Relaxed structures from a DFT study of PCl3 adsorbed on hydroxylated monoclinic ZrO2(-111), with 4.5 bridging OH per nm²

They can include metastable forms and reference structures, such as a clean host or a free molecule. Learned potentials proposed many of the starting structures, and made any amorphous part.

A slab (Cl3H12O78PZr36), relaxed in r2SCAN+rVV10 with the first 45 atoms held:
130
Lattice="11.9703 0 0 -4.9808 11.1149 0 0 0 31" pbc="T T F"
H 0.136 2.003 5.001
H 6.455 5.707 5.001
H 0.808 9.414 5
H 7.439 2.711 5.131
H 1.79 6.416 5.131
H -3.862 10.115 5.135
O -0.314 2.757 5.399
O 6.005 6.461 5.4
O 0.357 10.167 5.4
O 7.946 3.331 5.665
O 2.297 7.037 5.664
O -3.355 10.739 5.665
O 10.665 0.424 6.316
O 5.014 4.129 6.315
O -0.636 7.834 6.316
O 4.149 0.677 6.63
O 8.146 0.699 6.563
Zr 9.684 2.355 6.648
O -1.501 4.382 6.631
O 2.496 4.404 6.561
Zr 4.033 6.059 6.648
O -3.155 8.109 6.562
O 4.819 8.087 6.63
Zr -1.617 9.764 6.647
Zr 3.741 2.632 7.046
Zr -1.91 6.337 7.046
Zr 4.411 10.042 7.046
Zr 6.226 0.108 7.101
Zr 0.575 3.813 7.1
Zr 6.894 7.518 7.101
O 1.75 2.014 7.175
O 8.07 5.719 7.178
O 2.42 9.424 7.178
Zr 0.501 0.4 7.405
Zr 6.821 4.106 7.405
Zr 1.17 7.811 7.405
O 5.89 2.14 7.743
O 0.24 5.845 7.743
O 6.559 9.55 7.743
O -0.659 2.231 8.026
O 5.661 5.936 8.027
O 0.011 9.641 8.027
O 8.57 3.07 8.241
O 2.919 6.775 8.241
O -2.731 10.48 8.24
O 3.798 3.016 8.986
O -1.854 6.718 8.989
O 4.467 10.424 8.988
O 6.686 0.195 9.316
O 1.032 3.903 9.318
O 7.356 7.605 9.319
O 0.24 0.315 9.546
O 6.562 4.02 9.546
O 0.911 7.726 9.546
Zr 5.562 2.03 9.844
Zr -0.091 5.738 9.848
Zr 6.232 9.44 9.844
O 4.246 0.465 10.005
O -1.405 4.168 10.015
O 4.915 7.873 10.007
Zr -0.285 2.342 10.173
Zr 6.037 6.046 10.169
Zr 0.386 9.751 10.169
Zr 8.619 3.554 10.265
Zr 2.969 7.262 10.261
Zr -2.682 10.969 10.258
O 9.742 1.723 10.423
O 4.093 5.431 10.421
O -1.558 9.138 10.42
Zr 8.424 0.157 10.584
Zr 2.773 3.866 10.581
Zr -2.871 7.568 10.589
O 1.774 1.88 10.874
O 8.097 5.578 10.887
O 2.447 9.285 10.885
O 7.3 1.992 11.111
O 1.653 5.7 11.111
O -3.996 9.404 11.109
O 4.537 2.878 11.44
O -1.11 6.587 11.445
O 5.204 10.285 11.44
O -0.227 2.836 12.206
O 6.092 6.545 12.196
O 0.452 10.258 12.193
O 8.994 3.649 12.402
O 3.349 7.367 12.395
O -2.302 11.084 12.388
O 8.1 0.051 12.691
O 2.449 3.755 12.686
O -3.208 7.461 12.695
Zr 1.531 1.778 13.015
Zr 7.842 5.482 13.019
Zr 2.196 9.19 13.023
O 0.266 0.172 13.224
O 6.584 3.883 13.25
O 0.938 7.586 13.237
Zr 7.763 2.084 13.328
Zr 2.123 5.79 13.324
Zr -3.54 9.5 13.317
Zr 4.597 3.263 13.377
Zr -1.052 6.985 13.392
Zr 5.27 10.672 13.377
O 9.837 1.514 13.819
Zr -1.349 3.528 13.807
O 4.188 5.224 13.801
Zr 4.971 7.25 13.788
O -1.461 8.948 13.759
Zr -0.68 10.962 13.778
O 5.84 1.495 13.866
O 0.202 5.193 13.877
O 6.511 8.906 13.873
O 3.323 1.767 14.12
O -2.332 5.462 14.093
O 3.993 9.175 14.116
O 0.411 2.512 14.751
O 6.714 6.269 14.764
O 1.052 9.965 14.764
O 8.618 3.136 15.042
O 2.992 6.851 15.027
O -2.655 10.547 15.024
H 0.956 3.036 15.349
H 7.224 6.903 15.28
H 1.562 10.581 15.302
H 1.87 0.178 15.43
H 8.143 3.878 15.434
H 2.531 7.597 15.428
Cl -0.727 7.047 16.333
P -0.742 4.971 16.504
Cl 1.168 4.671 17.217
Cl -1.844 4.797 18.227

A slab (Cl3H12O78PZr36), relaxed in r2SCAN+rVV10 with the first 45 atoms held:
130
Lattice="11.9703 0 0 -4.9808 11.1149 0 0 0 31" pbc="T T F"
H 0.136 2.003 5.001
H 6.455 5.707 5.001
H 0.808 9.414 5
H 7.439 2.711 5.131
H 1.79 6.416 5.131
H -3.862 10.115 5.135
O -0.314 2.757 5.399
O 6.005 6.461 5.4
O 0.357 10.167 5.4
O 7.946 3.331 5.665
O 2.297 7.037 5.664
O -3.355 10.739 5.665
O 10.665 0.424 6.316
O 5.014 4.129 6.315
O -0.636 7.834 6.316
O 4.149 0.677 6.63
O 8.146 0.699 6.563
Zr 9.684 2.355 6.648
O -1.501 4.382 6.631
O 2.496 4.404 6.561
Zr 4.033 6.059 6.648
O -3.155 8.109 6.562
O 4.819 8.087 6.63
Zr -1.617 9.764 6.647
Zr 3.741 2.632 7.046
Zr -1.91 6.337 7.046
Zr 4.411 10.042 7.046
Zr 6.226 0.108 7.101
Zr 0.575 3.813 7.1
Zr 6.894 7.518 7.101
O 1.75 2.014 7.175
O 8.07 5.719 7.178
O 2.42 9.424 7.178
Zr 0.501 0.4 7.405
Zr 6.821 4.106 7.405
Zr 1.17 7.811 7.405
O 5.89 2.14 7.743
O 0.24 5.845 7.743
O 6.559 9.55 7.743
O -0.659 2.231 8.026
O 5.661 5.936 8.027
O 0.011 9.641 8.027
O 8.57 3.07 8.241
O 2.919 6.775 8.241
O -2.731 10.48 8.24
O 3.797 3.013 8.989
O -1.852 6.719 8.987
O 4.465 10.425 8.986
O 6.686 0.196 9.319
O 1.036 3.9 9.317
O 7.354 7.605 9.318
O 0.242 0.317 9.545
O 6.561 4.02 9.546
O 0.911 7.725 9.546
Zr 5.563 2.031 9.845
Zr -0.088 5.735 9.844
Zr 6.229 9.442 9.845
O 4.246 0.464 10.01
O -1.404 4.169 10.01
O 4.915 7.871 10.011
Zr -0.283 2.341 10.171
Zr 6.036 6.046 10.173
Zr 0.386 9.751 10.17
Zr 8.619 3.557 10.262
Zr 2.969 7.261 10.264
Zr -2.681 10.968 10.261
O 9.743 1.727 10.422
O 4.091 5.43 10.421
O -1.558 9.136 10.422
Zr 8.427 0.158 10.586
Zr 2.775 3.863 10.585
Zr -2.877 7.569 10.582
O 1.777 1.875 10.886
O 8.095 5.582 10.884
O 2.444 9.285 10.886
O 7.303 1.995 11.114
O 1.652 5.699 11.111
O -3.997 9.406 11.109
O 4.539 2.88 11.442
O -1.113 6.583 11.439
O 5.205 10.287 11.431
O -0.223 2.842 12.196
O 6.09 6.534 12.203
O 0.443 10.251 12.198
O 8.996 3.666 12.396
O 3.349 7.366 12.4
O -2.302 11.073 12.396
O 8.099 0.05 12.694
O 2.447 3.754 12.691
O -3.204 7.46 12.687
Zr 1.529 1.782 13.025
Zr 7.847 5.486 13.024
Zr 2.192 9.191 13.023
O 0.268 0.18 13.246
O 0.936 7.587 13.243
Zr 7.765 2.087 13.33
O 6.59 3.881 13.257
Zr 2.114 5.79 13.327
Zr -3.534 9.495 13.32
Zr 4.601 3.26 13.38
Zr -1.05 6.969 13.376
Zr 5.273 10.68 13.379
O 9.841 1.527 13.788
Zr -1.348 3.551 13.785
O 4.189 5.219 13.806
Zr 4.971 7.24 13.8
O -1.463 8.928 13.797
O 6.514 8.895 13.847
Zr -0.679 10.952 13.79
O 5.843 1.494 13.87
O 0.192 5.201 13.868
O 3.324 1.763 14.121
O -2.325 5.473 14.117
O 3.988 9.171 14.119
O 0.387 2.559 14.765
O 6.719 6.26 14.766
O 1.058 9.965 14.761
O 8.658 3.144 15.033
O 2.985 6.84 15.032
O -2.669 10.546 15.033
H 0.897 3.169 15.309
H 7.219 6.881 15.306
H 1.584 10.557 15.31
H 1.857 0.18 15.435
H 8.206 3.896 15.434
H 2.532 7.59 15.436
P 5.314 10.514 16.334
Cl 5.388 8.59 17.047
Cl 8.485 0.029 17.069
Cl 11.589 0.335 17.604

A slab (Cl3H12O78PZr36), relaxed in r2SCAN+rVV10 with the first 45 atoms held:
130
Lattice="11.9703 0 0 -4.9808 11.1149 0 0 0 31" pbc="T T F"
H 0.136 2.003 5.001
H 6.455 5.707 5.001
H 0.808 9.414 5
H 7.439 2.711 5.131
H 1.79 6.416 5.131
H -3.862 10.115 5.135
O -0.314 2.757 5.399
O 6.005 6.461 5.4
O 0.357 10.167 5.4
O 7.946 3.331 5.665
O 2.297 7.037 5.664
O -3.355 10.739 5.665
O 10.665 0.424 6.316
O 5.014 4.129 6.315
O -0.636 7.834 6.316
O 4.149 0.677 6.63
O 8.146 0.699 6.563
Zr 9.684 2.355 6.648
O -1.501 4.382 6.631
O 2.496 4.404 6.561
Zr 4.033 6.059 6.648
O -3.155 8.109 6.562
O 4.819 8.087 6.63
Zr -1.617 9.764 6.647
Zr 3.741 2.632 7.046
Zr -1.91 6.337 7.046
Zr 4.411 10.042 7.046
Zr 6.226 0.108 7.101
Zr 0.575 3.813 7.1
Zr 6.894 7.518 7.101
O 1.75 2.014 7.175
O 8.07 5.719 7.178
O 2.42 9.424 7.178
Zr 0.501 0.4 7.405
Zr 6.821 4.106 7.405
Zr 1.17 7.811 7.405
O 5.89 2.14 7.743
O 0.24 5.845 7.743
O 6.559 9.55 7.743
O -0.659 2.231 8.026
O 5.661 5.936 8.027
O 0.011 9.641 8.027
O 8.57 3.07 8.241
O 2.919 6.775 8.241
O -2.731 10.48 8.24
O 3.799 3.018 8.981
O -1.858 6.711 8.992
O 4.472 10.427 8.987
O 6.685 0.194 9.312
O 1.028 3.903 9.312
O 7.355 7.601 9.323
O 0.238 0.31 9.543
O 6.567 4.023 9.546
O 0.908 7.725 9.544
Zr 5.558 2.031 9.837
Zr -0.092 5.74 9.848
Zr 6.23 9.44 9.854
O 4.248 0.462 10.011
O -1.406 4.169 10.034
O 4.916 7.877 10.012
Zr -0.271 2.33 10.151
Zr 6.037 6.045 10.178
Zr 0.385 9.749 10.171
Zr 8.622 3.557 10.274
Zr 2.968 7.266 10.26
Zr -2.681 10.964 10.261
O 9.746 1.731 10.438
O 4.093 5.436 10.419
O -1.561 9.132 10.415
Zr 8.427 0.154 10.572
Zr 2.772 3.868 10.576
Zr -2.878 7.567 10.594
O 1.792 1.872 10.861
O 8.098 5.57 10.905
O 2.446 9.289 10.88
O 7.3 1.994 11.099
O 1.654 5.706 11.104
O -4 9.4 11.112
O 4.539 2.892 11.422
O -1.113 6.595 11.449
O 5.203 10.3 11.452
O -0.188 2.83 12.164
O 6.093 6.553 12.204
O 0.44 10.229 12.196
O 3.342 7.377 12.393
O -2.307 11.068 12.391
O 8.973 3.651 12.469
O 8.096 0.058 12.674
O 2.452 3.755 12.67
O -3.21 7.458 12.702
Zr 1.555 1.769 13.027
Zr 7.833 5.488 13.05
Zr 2.186 9.191 13.029
O 0.244 0.183 13.205
Zr 7.725 2.054 13.29
O 6.573 3.88 13.262
Zr 2.139 5.803 13.322
O 0.935 7.594 13.276
Zr -3.56 9.501 13.33
Zr 4.581 3.268 13.361
Zr -1.065 6.98 13.392
Zr 5.25 10.722 13.395
Zr -1.214 3.613 13.719
O 5.798 1.475 13.789
O 0.188 5.215 13.771
O 4.184 5.233 13.773
Zr 4.973 7.279 13.794
O -1.473 8.934 13.8
Zr -0.685 10.954 13.787
O 9.743 1.593 13.899
O 6.486 8.935 13.864
O 3.328 1.764 14.115
O -2.336 5.446 14.137
O 3.988 9.205 14.108
O 0.434 2.554 14.663
O 6.687 6.273 14.76
O 1.064 9.99 14.759
O 3.029 6.868 15.017
O -2.684 10.567 15.014
H 1.574 10.569 15.336
O 7.966 2.783 15.396
H 7.191 6.728 15.442
H 1.852 0.183 15.457
H 2.574 7.598 15.453
H 0.606 2.822 15.583
H 7.255 3.311 15.78
P 9.59 3.146 16.266
Cl 9.536 1.325 17.211
Cl -0.365 3.717 17.364
Cl 8.575 4.439 17.509

A slab (Cl3H12O78PZr36), relaxed in r2SCAN+rVV10 with the first 45 atoms held:
130
Lattice="11.9703 0 0 -4.9808 11.1149 0 0 0 31" pbc="T T F"
H 0.136 2.003 5.001
H 6.455 5.707 5.001
H 0.808 9.414 5
H 7.439 2.711 5.131
H 1.79 6.416 5.131
H -3.862 10.115 5.135
O -0.314 2.757 5.399
O 6.005 6.461 5.4
O 0.357 10.167 5.4
O 7.946 3.331 5.665
O 2.297 7.037 5.664
O -3.355 10.739 5.665
O 10.665 0.424 6.316
O 5.014 4.129 6.315
O -0.636 7.834 6.316
O 4.149 0.677 6.63
O 8.146 0.699 6.563
Zr 9.684 2.355 6.648
O -1.501 4.382 6.631
O 2.496 4.404 6.561
Zr 4.033 6.059 6.648
O -3.155 8.109 6.562
O 4.819 8.087 6.63
Zr -1.617 9.764 6.647
Zr 3.741 2.632 7.046
Zr -1.91 6.337 7.046
Zr 4.411 10.042 7.046
Zr 6.226 0.108 7.101
Zr 0.575 3.813 7.1
Zr 6.894 7.518 7.101
O 1.75 2.014 7.175
O 8.07 5.719 7.178
O 2.42 9.424 7.178
Zr 0.501 0.4 7.405
Zr 6.821 4.106 7.405
Zr 1.17 7.811 7.405
O 5.89 2.14 7.743
O 0.24 5.845 7.743
O 6.559 9.55 7.743
O -0.659 2.231 8.026
O 5.661 5.936 8.027
O 0.011 9.641 8.027
O 8.57 3.07 8.241
O 2.919 6.775 8.241
O -2.731 10.48 8.24
O 3.801 3.022 8.987
O -1.848 6.733 8.993
O 4.467 10.422 8.985
O 6.684 0.196 9.307
O 1.028 3.899 9.324
O 7.363 7.608 9.322
O 0.247 0.312 9.546
O 6.564 4.024 9.548
O 0.908 7.726 9.541
Zr 5.563 2.036 9.847
Zr 6.228 9.435 9.835
Zr -0.112 5.75 9.89
O 4.241 0.471 9.992
O -1.412 4.17 10.013
O 4.917 7.875 10.006
Zr 0.401 9.737 10.13
Zr -0.283 2.343 10.168
Zr 6.045 6.054 10.171
Zr 8.617 3.556 10.264
Zr 2.969 7.261 10.261
Zr -2.672 10.98 10.254
O 9.738 1.726 10.413
O 4.101 5.431 10.423
O -1.548 9.157 10.456
Zr 8.421 0.159 10.583
Zr 2.773 3.869 10.578
Zr -2.832 7.546 10.61
O 1.78 1.879 10.88
O 8.097 5.588 10.899
O 2.451 9.284 10.872
O 7.301 1.992 11.109
O 1.661 5.697 11.093
O -3.997 9.399 11.114
O 5.21 10.299 11.43
O 4.532 2.872 11.451
O -1.123 6.596 11.493
O 0.494 10.33 12.126
O -0.229 2.827 12.191
O 6.101 6.561 12.196
O 8.987 3.658 12.392
O 3.337 7.368 12.388
O -2.341 11.1 12.427
O 8.093 0.041 12.689
O 2.443 3.753 12.692
O -3.176 7.487 12.732
Zr 1.519 1.804 13.022
Zr 7.838 5.489 13.037
Zr 2.211 9.171 13.035
O 0.88 7.616 13.108
Zr -3.612 9.495 13.227
O 0.244 0.2 13.269
Zr 7.785 2.095 13.332
O 6.582 3.891 13.266
Zr 2.057 5.799 13.304
Zr 4.586 3.278 13.388
Zr 5.234 10.677 13.368
Zr -1.077 7.043 13.57
Zr -0.555 11.02 13.647
O 5.845 1.506 13.804
O 9.831 1.522 13.784
Zr -1.351 3.574 13.777
O 0.156 5.183 13.757
O 4.18 5.234 13.782
Zr 4.955 7.239 13.782
O 6.481 8.911 13.827
O -1.656 9.156 13.988
O 3.319 1.732 14.141
O -2.344 5.471 14.103
O 3.994 9.159 14.105
O 0.985 9.931 14.696
O 0.377 2.559 14.773
O 6.701 6.285 14.759
O 8.667 3.156 15.023
O 2.891 6.836 14.982
H 0.632 9.194 15.239
H 7.214 6.888 15.311
H 0.876 3.141 15.357
O -3.421 10.551 15.428
H 8.227 3.9 15.45
H 2.346 7.418 15.526
H 0.848 0.058 15.659
Cl -0.287 7.33 16.03
P -2.496 9.976 16.679
Cl -3.592 8.279 17.146
Cl 1.768 0.155 18.129

A slab (Cl3H12O78PZr36), relaxed in r2SCAN+rVV10 with the first 45 atoms held:
130
Lattice="11.9703 0 0 -4.9808 11.1149 0 0 0 31" pbc="T T F"
H 0.136 2.003 5.001
H 6.455 5.707 5.001
H 0.808 9.414 5
H 7.439 2.711 5.131
H 1.79 6.416 5.131
H -3.862 10.115 5.135
O -0.314 2.757 5.399
O 6.005 6.461 5.4
O 0.357 10.167 5.4
O 7.946 3.331 5.665
O 2.297 7.037 5.664
O -3.355 10.739 5.665
O 10.665 0.424 6.316
O 5.014 4.129 6.315
O -0.636 7.834 6.316
O 4.149 0.677 6.63
O 8.146 0.699 6.563
Zr 9.684 2.355 6.648
O -1.501 4.382 6.631
O 2.496 4.404 6.561
Zr 4.033 6.059 6.648
O -3.155 8.109 6.562
O 4.819 8.087 6.63
Zr -1.617 9.764 6.647
Zr 3.741 2.632 7.046
Zr -1.91 6.337 7.046
Zr 4.411 10.042 7.046
Zr 6.226 0.108 7.101
Zr 0.575 3.813 7.1
Zr 6.894 7.518 7.101
O 1.75 2.014 7.175
O 8.07 5.719 7.178
O 2.42 9.424 7.178
Zr 0.501 0.4 7.405
Zr 6.821 4.106 7.405
Zr 1.17 7.811 7.405
O 5.89 2.14 7.743
O 0.24 5.845 7.743
O 6.559 9.55 7.743
O -0.659 2.231 8.026
O 5.661 5.936 8.027
O 0.011 9.641 8.027
O 8.57 3.07 8.241
O 2.919 6.775 8.241
O -2.731 10.48 8.24
O 3.796 3.021 8.998
O -1.848 6.722 8.978
O 4.465 10.412 8.98
O 6.68 0.174 9.326
O 1.05 3.906 9.325
O 7.338 7.605 9.31
O 0.249 0.327 9.542
O 6.553 4.027 9.542
O 0.923 7.714 9.55
Zr -0.088 5.728 9.835
Zr 6.233 9.448 9.837
Zr 5.539 2.042 9.881
O 4.247 0.457 10.011
O -1.406 4.176 9.986
O 4.913 7.874 10.064
Zr -0.277 2.354 10.165
Zr 8.615 3.566 10.242
Zr 6.045 6.041 10.179
Zr 0.392 9.736 10.172
Zr 2.981 7.241 10.281
Zr -2.677 10.975 10.253
O 9.746 1.733 10.406
O 4.093 5.436 10.444
O -1.56 9.136 10.405
Zr 8.422 0.169 10.561
Zr 2.818 3.838 10.626
Zr -2.879 7.573 10.56
O 1.783 1.891 10.908
O 8.096 5.593 10.855
O 2.471 9.238 10.917
O 7.312 2.002 11.07
O 1.642 5.69 11.142
O -3.996 9.41 11.081
O -1.119 6.59 11.419
O 5.212 10.329 11.408
O 4.529 2.867 11.49
O -0.211 2.885 12.173
O 6.082 6.505 12.227
O 0.437 10.201 12.188
O 8.982 3.669 12.362
O -2.306 11.052 12.374
O 8.074 0.065 12.647
O 3.343 7.276 12.589
O -3.211 7.465 12.657
O 2.552 3.823 12.769
Zr 1.497 1.794 13.036
Zr 7.845 5.453 13.01
Zr 2.181 9.19 13.04
O 6.533 3.867 13.126
O 0.271 0.199 13.218
Zr 7.728 2.091 13.269
Zr 1.953 5.779 13.293
O 0.89 7.589 13.264
Zr -3.493 9.52 13.284
Zr 5.245 10.746 13.331
Zr -1.121 6.974 13.354
Zr 4.628 3.19 13.573
O 5.793 1.435 13.684
O 9.812 1.557 13.717
O 6.508 8.969 13.686
Zr -1.39 3.55 13.771
O 0.102 5.194 13.779
Zr 5.177 7.478 13.824
O -1.474 8.93 13.772
Zr -0.687 10.942 13.777
O 3.295 1.706 14.094
O -2.351 5.468 14.109
O 3.986 9.253 14.053
O 3.911 5.268 14.469
O 6.789 6.262 14.639
O 0.298 2.539 14.693
O 1.048 9.982 14.753
O 8.564 3.123 14.96
O -2.662 10.533 15.01
H 0.82 3.046 15.343
H 1.544 10.497 15.399
H 1.885 0.156 15.452
H 7.999 3.709 15.481
O 2.302 6.501 15.498
H 6.892 6.252 15.594
Cl 5.456 3.348 16.053
P 3.578 5.457 16.055
H 1.751 6.908 16.176
Cl 5.073 7.804 16.362
Cl 2.163 3.853 16.597

A slab (Cl3H12O78PZr36), relaxed in r2SCAN+rVV10 with the first 45 atoms held:
130
Lattice="11.9703 0 0 -4.9808 11.1149 0 0 0 31" pbc="T T F"
H 0.136 2.003 5.001
H 6.455 5.707 5.001
H 0.808 9.414 5
H 7.439 2.711 5.131
H 1.79 6.416 5.131
H -3.862 10.115 5.135
O -0.314 2.757 5.399
O 6.005 6.461 5.4
O 0.357 10.167 5.4
O 7.946 3.331 5.665
O 2.297 7.037 5.664
O -3.355 10.739 5.665
O 10.665 0.424 6.316
O 5.014 4.129 6.315
O -0.636 7.834 6.316
O 4.149 0.677 6.63
O 8.146 0.699 6.563
Zr 9.684 2.355 6.648
O -1.501 4.382 6.631
O 2.496 4.404 6.561
Zr 4.033 6.059 6.648
O -3.155 8.109 6.562
O 4.819 8.087 6.63
Zr -1.617 9.764 6.647
Zr 3.741 2.632 7.046
Zr -1.91 6.337 7.046
Zr 4.411 10.042 7.046
Zr 6.226 0.108 7.101
Zr 0.575 3.813 7.1
Zr 6.894 7.518 7.101
O 1.75 2.014 7.175
O 8.07 5.719 7.178
O 2.42 9.424 7.178
Zr 0.501 0.4 7.405
Zr 6.821 4.106 7.405
Zr 1.17 7.811 7.405
O 5.89 2.14 7.743
O 0.24 5.845 7.743
O 6.559 9.55 7.743
O -0.659 2.231 8.026
O 5.661 5.936 8.027
O 0.011 9.641 8.027
O 8.57 3.07 8.241
O 2.919 6.775 8.241
O -2.731 10.48 8.24
O 3.797 3.014 8.988
O -1.852 6.721 8.986
O 4.466 10.423 8.989
O 6.687 0.195 9.319
O 1.036 3.899 9.316
O 7.352 7.608 9.318
O 0.242 0.316 9.546
O 6.56 4.02 9.546
O 0.911 7.725 9.547
Zr 5.563 2.03 9.844
Zr -0.088 5.735 9.843
Zr 6.229 9.444 9.849
O 4.246 0.464 10.007
O -1.404 4.17 10.005
O 4.915 7.873 10.015
Zr -0.283 2.341 10.169
Zr 6.035 6.047 10.173
Zr 0.387 9.751 10.169
Zr 8.619 3.559 10.258
Zr 2.969 7.259 10.265
Zr -2.681 10.967 10.261
O 9.743 1.728 10.42
O 4.092 5.428 10.423
O -1.557 9.137 10.421
Zr 8.43 0.158 10.589
Zr 2.773 3.862 10.584
Zr -2.877 7.571 10.581
O 1.778 1.875 10.885
O 8.095 5.585 10.874
O 2.447 9.283 10.887
O 7.305 1.994 11.109
O 1.65 5.697 11.11
O -3.997 9.405 11.112
O 4.535 2.875 11.44
O -1.113 6.583 11.439
O 5.21 10.292 11.446
O -0.217 2.848 12.192
O 6.093 6.541 12.206
O 0.442 10.25 12.196
O 8.999 3.674 12.388
O 3.344 7.354 12.402
O -2.3 11.072 12.395
O 8.093 0.051 12.695
O 2.45 3.756 12.691
O -3.201 7.46 12.686
Zr 1.527 1.78 13.023
Zr 7.852 5.483 13.014
Zr 2.192 9.187 13.019
O 0.269 0.176 13.238
O 6.586 3.877 13.223
Zr 7.762 2.09 13.317
Zr 2.113 5.789 13.328
O 0.934 7.588 13.251
Zr -3.527 9.495 13.324
Zr 4.601 3.262 13.377
Zr -1.052 6.968 13.377
Zr 5.268 10.69 13.393
O 9.84 1.538 13.76
Zr -1.349 3.552 13.778
O 4.187 5.219 13.819
Zr 4.971 7.233 13.808
O -1.462 8.928 13.801
Zr -0.679 10.956 13.788
O 5.842 1.496 13.873
O 0.19 5.2 13.866
O 6.523 8.898 13.878
O 3.324 1.765 14.116
O -2.327 5.473 14.12
O 3.989 9.166 14.093
O 0.383 2.556 14.764
O 6.732 6.216 14.75
O 1.065 9.975 14.764
O 8.645 3.137 15.024
O 2.969 6.841 15.042
O -2.657 10.557 15.026
H 0.894 3.172 15.301
H 7.278 6.739 15.348
H 1.575 10.61 15.279
H 1.864 0.188 15.428
H 8.19 3.884 15.43
H 2.494 7.583 15.433
Cl 5.596 10.749 16.336
P 5.592 8.672 16.503
Cl 7.51 8.377 17.194
Cl 4.513 8.489 18.24

A slab (Cl3H12O78PZr36), relaxed in r2SCAN+rVV10 with the first 45 atoms held:
130
Lattice="11.9703 0 0 -4.9808 11.1149 0 0 0 31" pbc="T T F"
H 0.136 2.003 5.001
H 6.455 5.707 5.001
H 0.808 9.414 5
H 7.439 2.711 5.131
H 1.79 6.416 5.131
H -3.862 10.115 5.135
O -0.314 2.757 5.399
O 6.005 6.461 5.4
O 0.357 10.167 5.4
O 7.946 3.331 5.665
O 2.297 7.037 5.664
O -3.355 10.739 5.665
O 10.665 0.424 6.316
O 5.014 4.129 6.315
O -0.636 7.834 6.316
O 4.149 0.677 6.63
O 8.146 0.699 6.563
Zr 9.684 2.355 6.648
O -1.501 4.382 6.631
O 2.496 4.404 6.561
Zr 4.033 6.059 6.648
O -3.155 8.109 6.562
O 4.819 8.087 6.63
Zr -1.617 9.764 6.647
Zr 3.741 2.632 7.046
Zr -1.91 6.337 7.046
Zr 4.411 10.042 7.046
Zr 6.226 0.108 7.101
Zr 0.575 3.813 7.1
Zr 6.894 7.518 7.101
O 1.75 2.014 7.175
O 8.07 5.719 7.178
O 2.42 9.424 7.178
Zr 0.501 0.4 7.405
Zr 6.821 4.106 7.405
Zr 1.17 7.811 7.405
O 5.89 2.14 7.743
O 0.24 5.845 7.743
O 6.559 9.55 7.743
O -0.659 2.231 8.026
O 5.661 5.936 8.027
O 0.011 9.641 8.027
O 8.57 3.07 8.241
O 2.919 6.775 8.241
O -2.731 10.48 8.24
O 3.801 3.022 8.987
O -1.848 6.733 8.993
O 4.467 10.421 8.985
O 6.684 0.196 9.307
O 1.028 3.899 9.324
O 7.363 7.608 9.322
O 0.247 0.312 9.546
O 6.564 4.024 9.548
O 0.908 7.726 9.541
Zr 5.563 2.036 9.847
Zr 6.228 9.435 9.835
Zr -0.112 5.75 9.89
O 4.241 0.471 9.992
O -1.412 4.17 10.014
O 4.916 7.875 10.006
Zr 0.401 9.737 10.13
Zr -0.283 2.343 10.168
Zr 6.045 6.054 10.171
Zr 8.617 3.556 10.264
Zr 2.969 7.261 10.261
Zr -2.672 10.98 10.254
O 9.738 1.726 10.413
O 4.101 5.431 10.423
O -1.548 9.157 10.456
Zr 8.421 0.158 10.583
Zr 2.773 3.869 10.578
Zr -2.832 7.546 10.61
O 1.78 1.879 10.88
O 8.097 5.588 10.899
O 2.451 9.284 10.872
O 7.301 1.992 11.109
O 1.661 5.696 11.093
O -3.997 9.399 11.114
O 5.211 10.298 11.429
O 4.532 2.872 11.451
O -1.123 6.596 11.493
O 0.493 10.33 12.126
O -0.229 2.826 12.191
O 6.1 6.562 12.196
O 8.987 3.658 12.393
O 3.337 7.367 12.388
O -2.341 11.1 12.427
O 8.093 0.041 12.689
O 2.443 3.752 12.692
O -3.175 7.487 12.732
Zr 1.519 1.804 13.023
Zr 7.838 5.489 13.037
Zr 2.211 9.171 13.035
O 0.88 7.615 13.108
Zr -3.611 9.495 13.227
O 0.244 0.2 13.268
Zr 7.785 2.094 13.332
O 6.582 3.891 13.267
Zr 2.057 5.799 13.304
Zr 4.586 3.278 13.389
Zr 5.234 10.677 13.368
Zr -1.077 7.043 13.57
Zr -0.555 11.02 13.647
O 5.846 1.506 13.804
O 9.831 1.522 13.783
Zr -1.351 3.574 13.777
O 0.155 5.183 13.756
O 4.18 5.234 13.783
Zr 4.954 7.238 13.782
O 6.481 8.91 13.828
O -1.656 9.157 13.989
O 3.319 1.731 14.141
O -2.344 5.471 14.103
O 3.995 9.158 14.105
O 0.986 9.93 14.696
O 0.377 2.559 14.773
O 6.701 6.285 14.758
O 8.667 3.154 15.023
O 2.889 6.836 14.982
H 0.633 9.194 15.241
H 7.213 6.891 15.309
H 0.875 3.138 15.36
O -3.427 10.545 15.429
H 8.226 3.897 15.452
H 2.342 7.417 15.526
H 0.84 0.051 15.661
Cl -0.289 7.33 16.031
P -2.507 9.971 16.684
Cl -3.601 8.271 17.147
Cl 1.747 0.147 18.131
